Relaxed surfaces of WC3Ta2 (P-3m1)

Miller indices refer to the conventional cell with roughly a = 3.1 Å, c = 7.7 Å. A slab's termination, or an adsorbate's site, needn't be the most stable one. Unless it was free, the lattice is the bulk crystal's, which may come from another functional.

A (01-12) slab (15 C, 10 Ta and 5 W atoms), relaxed in r2SCAN with the first 6 atoms held:
30
Lattice="3.1323 0 0 0 9.3876 0 0 0 23.7925" pbc="T T F"
C 0 0.029 11.878
W 1.566 1.568 11.896
C 0 3.106 11.915
Ta 1.566 4.68 11.908
C 0 6.262 11.896
Ta 1.566 7.843 11.884
C 0 6.312 7.345
C 0 9.347 7.343
C 0 3.126 7.424
Ta 1.566 1.499 7.601
Ta 1.566 4.746 7.58
W 1.566 7.849 7.664
W 0 0.019 9.695
C 1.566 1.555 9.689
Ta 0 3.139 9.694
C 1.566 4.692 9.69
Ta 0 6.25 9.687
C 1.566 7.857 9.674
C 1.566 1.581 14.104
W 0 3.117 14.097
C 1.566 4.666 14.118
Ta 0 6.273 14.105
C 1.566 7.831 14.103
Ta 0 9.384 14.098
W 1.566 4.674 16.129
Ta 1.566 1.637 16.191
Ta 1.566 7.777 16.212
C 0 0.009 16.368
C 0 3.176 16.45
C 0 6.211 16.448

A (01-13) slab (36 C, 24 Ta and 12 W atoms), relaxed in r2SCAN with the first 26 atoms held:
72
Lattice="6.2646 0 0 -1.5661 11.1767 0 0 0 26.0564" pbc="T T F"
W 0 3.95 11.169
W 3.132 3.95 11.169
C 1.566 2.439 11.455
C 4.698 2.439 11.455
Ta 0 0.897 11.773
Ta 3.132 0.897 11.773
C 0 10.526 12.098
C 3.132 10.526 12.098
Ta 1.566 8.978 12.424
Ta 4.698 8.978 12.424
C 0 7.437 12.742
C 3.132 7.437 12.742
W 1.566 5.925 13.028
W 4.698 5.925 13.028
C 0 4.414 13.315
C 3.132 4.414 13.315
Ta 1.566 2.872 13.633
Ta 4.698 2.872 13.633
C 0 1.325 13.958
C 3.132 1.325 13.958
Ta 0 10.953 14.283
Ta 3.132 10.953 14.283
C 1.566 9.412 14.601
C 4.698 9.412 14.601
W 0 7.9 14.888
W 3.132 7.9 14.888
C -0.064 9.549 7.693
C 3.197 9.554 7.695
W 4.701 10.785 7.65
Ta 1.568 8.169 8.199
C 0.003 6.522 8.337
Ta 4.704 7.969 8.253
C 3.13 6.545 8.353
C 3.127 3.493 8.776
Ta 1.573 5.052 8.833
C 0.007 3.435 8.902
Ta 4.695 4.987 8.853
C 0.002 0.531 9.453
C 3.129 0.522 9.522
W 1.671 2.143 9.461
W 4.596 2.125 9.468
Ta 0.068 10.2 9.891
Ta 3.063 10.209 9.891
C 4.698 8.538 10.259
C 1.567 8.58 10.252
Ta 0.023 7.007 10.611
Ta 3.107 7.019 10.595
C 1.573 5.457 10.871
C 4.691 5.47 10.887
C 1.573 6.381 15.169
C 4.691 6.394 15.185
Ta -0.023 4.843 15.446
Ta 3.157 4.832 15.461
C 1.566 3.313 15.797
C 4.698 3.271 15.805
Ta 3.202 1.641 16.166
Ta -0.068 1.65 16.165
C 4.702 0.152 16.534
C 1.564 0.143 16.603
W 1.669 9.726 16.588
W 4.593 9.707 16.595
Ta 4.691 6.799 17.223
Ta 1.57 6.864 17.204
C -0.007 8.416 17.154
C 3.138 8.357 17.28
C -0.003 5.329 17.719
C 3.134 5.306 17.703
Ta 1.561 3.881 17.803
Ta 4.696 3.681 17.858
W 1.564 1.065 18.406
C 0.064 2.301 18.364
C 3.068 2.297 18.361
